Relaxed crystal structures

AgVTeO5 (P21/c), relaxed in r2SCAN:
{"group": "P2_1/c", "cell": {"a": 5.734, "b": 11.639, "c": 6.829, "beta": 102.23}, "sites": [["Ag", "4e", 0.1976, 0.2181, 0.1969], ["V", "4e", 0.3201, 0.622, 0.5855], ["Te", "4e", 0.2436, 0.5601, 0.1009], ["O", "4e", 0.1245, 0.0895, 0.5162], ["O", "4e", 0.1369, 0.7113, 0.6684], ["O", "4e", 0.1605, 0.5503, 0.3593], ["O", "4e", 0.4364, 0.5216, 0.7763], ["O", "4e", 0.4605, 0.1963, 0.9759]]}

CsVTeO6 (Ima2), relaxed in HSE06:
{"group": "Ima2", "cell": {"a": 7.086, "b": 9.816, "c": 7.365}, "sites": [["Cs", "4b", 0.25, 0.6222, 0.25], ["V", "4b", 0.25, 0.2617, 0.0242], ["Te", "4a", 0, 0, 0.2383], ["O", "4b", 0.25, 0.319, 0.226], ["O", "4b", 0.25, 0.9223, 0.2374], ["O", "8c", 0.0649, 0.1267, 0.0522], ["O", "8c", 0.063, 0.127, 0.4231]]}

CsV3O6(TeO3)2 (P63), relaxed in r2SCAN:
{"group": "P6_3", "cell": {"a": 7.199, "c": 11.597}, "sites": [["Cs", "2b", "2/3", "1/3", 0.07], ["V", "6c", 0.21, 0.3342, 0.2445], ["Te", "2a", 0, 0, 0.479], ["Te", "2b", "1/3", "2/3", 0.0027], ["O", "6c", 0.1212, 0.2636, 0.3978], ["O", "6c", 0.1901, 0.402, 0.0792], ["O", "6c", 0.2486, 0.1312, 0.2136], ["O", "6c", 0.4553, 0.5377, 0.2646]]}

CsVTeO6 (P41), relaxed in r2SCAN:
{"group": "P4_1", "cell": {"a": 7.094, "c": 10.182}, "sites": [["Cs", "4a", 0.2399, 0.2443, 0.375], ["V", "4a", 0.9976, 0.2526, 0.0137], ["Te", "4a", 0.5097, 0.2478, -0.0009], ["O", "4a", 0.7604, 0.2534, 0.9296], ["O", "4a", 0.7456, 0.2521, 0.3055], ["O", "4a", 0.9382, 0.0813, 0.1182], ["O", "4a", 0.5556, 0.4573, 0.1188], ["O", "4a", 0.9395, 0.4482, 0.1161], ["O", "4a", 0.5595, 0.0569, 0.1183]]}

RbVTeO6 (P41), relaxed in r2SCAN:
{"group": "P4_1", "cell": {"a": 7.05, "c": 10.126}, "sites": [["Rb", "4a", 0.2419, 0.2492, 0.375], ["V", "4a", 1.0008, 0.2517, 0.0071], ["Te", "4a", 0.5122, 0.2469, 0.9905], ["O", "4a", 0.7632, 0.2498, 0.9204], ["O", "4a", 0.7435, 0.254, 0.2986], ["O", "4a", 0.9406, 0.0814, 0.1141], ["O", "4a", 0.5568, 0.461, 0.1083], ["O", "4a", 0.9422, 0.4515, 0.1079], ["O", "4a", 0.5577, 0.0549, 0.1111]]}

RbVTeO6 (P21), relaxed in r2SCAN:
{"group": "P2_1", "cell": {"a": 7.03, "b": 7.152, "c": 10.006, "beta": 89.75}, "sites": [["Rb", "2a", -0.0085, 0.2481, 0.622], ["Rb", "2a", 0.4959, 0.25, 0.8805], ["V", "2a", 0.9757, 0.0284, 0.977], ["V", "2a", 0.252, 0.224, 0.2435], ["Te", "2a", 0.5073, 0.0004, 0.5046], ["Te", "2a", 0.7585, 0.2527, 0.2447], ["O", "2a", -0.0132, 0.2511, 0.9355], ["O", "2a", 0.0087, 0.254, 0.317], ["O", "2a", 0.187, 0.0766, 0.1256], ["O", "2a", 0.1889, 0.4397, 0.1281], ["O", "2a", 0.8114, 0.0528, 0.1243], ["O", "2a", 0.8082, 0.449, 0.122], ["O", "2a", 0.4969, 0.2526, 0.5764], ["O", "2a", 0.5029, 0.25, 0.1838], ["O", "2a", 0.3179, 0.0575, 0.3736], ["O", "2a", 0.3069, 0.4446, 0.3731], ["O", "2a", 0.7066, 0.0586, 0.377], ["O", "2a", 0.7073, 0.4458, 0.3793]]}

RbVTeO6 (C2), relaxed in r2SCAN:
{"group": "C2", "cell": {"a": 12.227, "b": 7.148, "c": 12.223, "beta": 109.83}, "sites": [["Rb", "4c", 0.5529, 0.0002, 0.1751], ["Rb", "4c", 0.9353, 0, 0.2993], ["V", "2a", 0, 0.0447, 0], ["V", "4c", 0.2716, 0.2268, -0.0006], ["V", "2b", 0, 0.5008, 0.5], ["Te", "4c", 0.2487, -0.0001, 0.2419], ["Te", "4c", 0.2495, 0.2493, 0.5001], ["O", "4c", 0.0944, 0.1897, 0.9738], ["O", "4c", 0.0957, 0.8125, 0.974], ["O", "4c", 0.2861, 0.0036, 0.9715], ["O", "4c", 0.0877, -0.0045, 0.1589], ["O", "4c", 0.2867, 0.1989, 0.16], ["O", "4c", 0.2919, 0.8065, 0.16], ["O", "4c", 0.4085, 0.1866, 0.5354], ["O", "4c", 0.4091, 0.8126, 0.5347], ["O", "4c", 0.2091, -0.001, 0.5359], ["O", "4c", 0.4065, 0.002, 0.3477], ["O", "4c", 0.2098, 0.1948, 0.3374], ["O", "4c", 0.212, 0.8022, 0.3372]]}

RbVTeO6 (P1), relaxed in r2SCAN:
{"group": "P1", "cell": {"a": 7.133, "b": 7.134, "c": 23.396, "alpha": 81.26, "beta": 81.24, "gamma": 60.07}, "sites": [["Rb", "1a", 0, 0, 0], ["Rb", "1a", 0.0483, 0.0581, 0.8266], ["Rb", "1a", 0.2382, 0.2475, 0.275], ["Rb", "1a", 0.3096, 0.3185, 0.0644], ["Rb", "1a", 0.4838, 0.4936, 0.5439], ["Rb", "1a", 0.5521, 0.5616, 0.3333], ["Rb", "1a", 0.7294, 0.7392, 0.7817], ["Rb", "1a", 0.7986, 0.799, 0.6072], ["V", "1a", 0.0273, 0.4856, 0.9261], ["V", "1a", 0.2323, 0.7698, 0.6869], ["V", "1a", 0.313, 0.2401, 0.6815], ["V", "1a", 0.3838, 0.3905, 0.8061], ["V", "1a", 0.477, 0.5713, 0.9213], ["V", "1a", 0.5628, 0.031, 0.926], ["V", "1a", 0.7622, 0.3213, 0.6869], ["V", "1a", 0.8948, 0.904, 0.3042], ["Te", "1a", 0.0201, 0.529, 0.4289], ["Te", "1a", 0.0208, 0.0297, 0.4287], ["Te", "1a", 0.1412, 0.151, 0.5627], ["Te", "1a", 0.2704, 0.7787, 0.1792], ["Te", "1a", 0.5193, 0.0308, 0.4289], ["Te", "1a", 0.6473, 0.6555, 0.0459], ["Te", "1a", 0.7693, 0.7795, 0.1791], ["Te", "1a", 0.7706, 0.2794, 0.1793], ["O", "1a", 0.004, 0.6389, 0.3494], ["O", "1a", 0.0064, 0.0142, 0.3492], ["O", "1a", 0.0296, 0.4287, 0.5075], ["O", "1a", 0.0327, 0.0385, 0.5073], ["O", "1a", 0.0753, 0.6858, 0.161], ["O", "1a", 0.0768, 0.0847, 0.1614], ["O", "1a", 0.1145, 0.7235, 0.4463], ["O", "1a", 0.1339, 0.5095, 0.8508], ["O", "1a", 0.1615, 0.7926, 0.2585], ["O", "1a", 0.192, 0.5774, 0.665], ["O", "1a", 0.2205, 0.2331, 0.9434], ["O", "1a", 0.2241, 0.6094, 0.9428], ["O", "1a", 0.2586, 0.28, 0.5983], ["O", "1a", 0.2705, 0.8734, 0.5983], ["O", "1a", 0.2838, 0.6692, 0.7578], ["O", "1a", 0.2897, 0.2972, 0.757], ["O", "1a", 0.3239, 0.3343, 0.406], ["O", "1a", 0.3247, 0.9436, 0.4063], ["O", "1a", 0.3515, 0.9868, 0.6932], ["O", "1a", 0.3706, 0.7666, 0.1005], ["O", "1a", 0.4188, 0.0448, 0.5074], ["O", "1a", 0.4415, 0.8261, 0.9131], ["O", "1a", 0.4661, 0.4746, 0.201], ["O", "1a", 0.4656, 0.8653, 0.2015], ["O", "1a", 0.5005, 0.1434, 0.8506], ["O", "1a", 0.5014, 0.5147, 0.8504], ["O", "1a", 0.5233, 0.9355, 0.0096], ["O", "1a", 0.5319, 0.5303, 0.0097], ["O", "1a", 0.5665, 0.1999, 0.6654], ["O", "1a", 0.5682, 0.5751, 0.6657], ["O", "1a", 0.5994, 0.2301, 0.9423], ["O", "1a", 0.6292, 0.0152, 0.3493], ["O", "1a", 0.658, 0.2991, 0.7578], ["O", "1a", 0.6764, 0.0853, 0.1611], ["O", "1a", 0.7144, 0.1246, 0.4462], ["O", "1a", 0.7139, 0.7246, 0.4466], ["O", "1a", 0.7555, 0.7707, 0.1004], ["O", "1a", 0.763, 0.3793, 0.1005], ["O", "1a", 0.7839, 0.7949, 0.2584], ["O", "1a", 0.7851, 0.1709, 0.2586], ["O", "1a", 0.816, 0.8317, 0.9139], ["O", "1a", 0.821, 0.4508, 0.915], ["O", "1a", 0.8563, 0.4755, 0.2014], ["O", "1a", 0.8634, 0.2708, 0.5985], ["O", "1a", 0.927, 0.5444, 0.0098], ["O", "1a", 0.934, 0.3338, 0.4063], ["O", "1a", 0.972, 0.3597, 0.6954], ["O", "1a", 0.9769, 0.9821, 0.6949]]}

KVTeO6 (C2), relaxed in r2SCAN:
{"group": "C2", "cell": {"a": 12.176, "b": 7.129, "c": 12.19, "beta": 109.77}, "sites": [["K", "4c", 0.5477, 0.0005, 0.1732], ["K", "4c", 0.9294, 0.001, 0.2885], ["V", "2a", 0, 0.0477, 0], ["V", "4c", 0.2721, 0.2279, 0.9992], ["V", "2b", 0, 0.5023, 0.5], ["Te", "4c", 0.2486, 0.0019, 0.2423], ["Te", "4c", 0.2498, 0.2516, 0.5001], ["O", "4c", 0.0948, 0.1931, 0.9735], ["O", "4c", 0.0949, 0.8147, 0.9738], ["O", "4c", 0.2871, 0.0045, 0.9706], ["O", "4c", 0.0869, 0.9989, 0.1592], ["O", "4c", 0.2881, 0.2006, 0.1601], ["O", "4c", 0.2922, 0.8075, 0.1603], ["O", "4c", 0.409, 0.1892, 0.5355], ["O", "4c", 0.4092, 0.8148, 0.5349], ["O", "4c", 0.2086, 1.0015, 0.5363], ["O", "4c", 0.4068, 0.0035, 0.3471], ["O", "4c", 0.2096, 0.1985, 0.3367], ["O", "4c", 0.211, 0.8037, 0.3365]]}

RbVTeO6 (P1), relaxed in r2SCAN:
{"group": "P1", "cell": {"a": 7.104, "b": 7.044, "c": 14.115, "alpha": 60.28, "beta": 60.06, "gamma": 60.09}, "sites": [["Rb", "1a", 0.625, 0.625, 0.3125], ["Rb", "1a", 0.607, 0.5916, 0.8331], ["Rb", "1a", 0.3683, 0.3618, 0.1921], ["Rb", "1a", 0.3572, 0.3415, 0.7012], ["V", "1a", 0.9406, -0.0151, 0.0276], ["V", "1a", 0.4748, 0.9735, 0.9991], ["V", "1a", 0.0181, -0.0133, 0.2577], ["V", "1a", 0.9839, 0.9712, 0.5181], ["Te", "1a", -0.0092, 0.4763, 0.0114], ["Te", "1a", 0.4953, -0.0173, 0.5019], ["Te", "1a", -0.0112, 0.4833, 0.5031], ["Te", "1a", -0.0065, -0.0162, 0.7633], ["O", "1a", 0.3045, 0.9191, 0.9778], ["O", "1a", 0.9213, 0.3, 0.9738], ["O", "1a", 0.9274, 0.9289, 0.161], ["O", "1a", 0.312, 0.2905, 0.9776], ["O", "1a", 0.2936, 0.9264, 0.1637], ["O", "1a", 0.9192, 0.2983, 0.1728], ["O", "1a", 0.2968, 0.9146, 0.4778], ["O", "1a", 0.9245, 0.2894, 0.4745], ["O", "1a", 0.9302, 0.9191, 0.6652], ["O", "1a", 0.3148, 0.3102, 0.4718], ["O", "1a", 0.3172, 0.9158, 0.6671], ["O", "1a", 0.9188, 0.3086, 0.6678], ["O", "1a", 0.6725, 0.0379, 0.0463], ["O", "1a", 0.0591, 0.6662, 0.041], ["O", "1a", 0.0581, 0.0552, 0.8508], ["O", "1a", 0.6714, 0.6695, 0.0398], ["O", "1a", 0.672, 0.047, 0.8478], ["O", "1a", 0.0695, 0.6539, 0.8444], ["O", "1a", 0.6784, 0.0418, 0.5424], ["O", "1a", 0.0476, 0.6678, 0.5429], ["O", "1a", 0.0513, 0.0274, 0.3571], ["O", "1a", 0.6607, 0.6508, 0.5464], ["O", "1a", 0.6711, 0.0452, 0.3464], ["O", "1a", 0.0543, 0.6614, 0.3455]]}
